Relaxed structures: MoSi2N4 on MoSeS

In the stack, the two sheets are strained by up to about 3% to share a cell.

The stack (Mo7N16S3Se3Si8), relaxed in r2SCAN+rVV10:
37
Lattice="5.6977 0 0 -2.8488 4.9343 0 0 0 27.4523" pbc="T T F"
Se 1.898 0.001 7.016
Se 4.747 1.644 7.016
Se 1.9 3.289 7.016
Mo 5.697 0 8.692
Mo 2.848 1.645 8.693
Mo 0 3.29 8.688
S -0.948 1.649 10.195
S 1.896 3.29 10.199
S -0.949 4.93 10.198
N 1.735 0.996 13.478
N 4.583 0.99 13.482
N 0.31 3.46 13.473
N 3.162 3.46 13.475
Si 0.31 1.815 13.986
Si 3.16 1.815 13.986
Si -1.113 4.283 13.984
Si 1.736 4.28 13.985
N 0.309 1.815 15.717
N 3.158 1.815 15.717
N -1.115 4.282 15.716
N 1.733 4.28 15.716
Mo 0.309 0.17 16.973
Mo 3.158 0.17 16.973
Mo -1.115 2.637 16.973
Mo 1.733 2.637 16.974
N 0.309 1.814 18.231
N 3.158 1.814 18.231
N -1.115 4.282 18.231
N 1.734 4.282 18.231
Si 0.311 1.815 19.961
Si 3.16 1.815 19.961
Si -1.113 4.282 19.961
Si 1.736 4.282 19.961
N 1.735 0.992 20.474
N 4.584 0.992 20.474
N 0.311 3.459 20.474
N 3.159 3.459 20.474
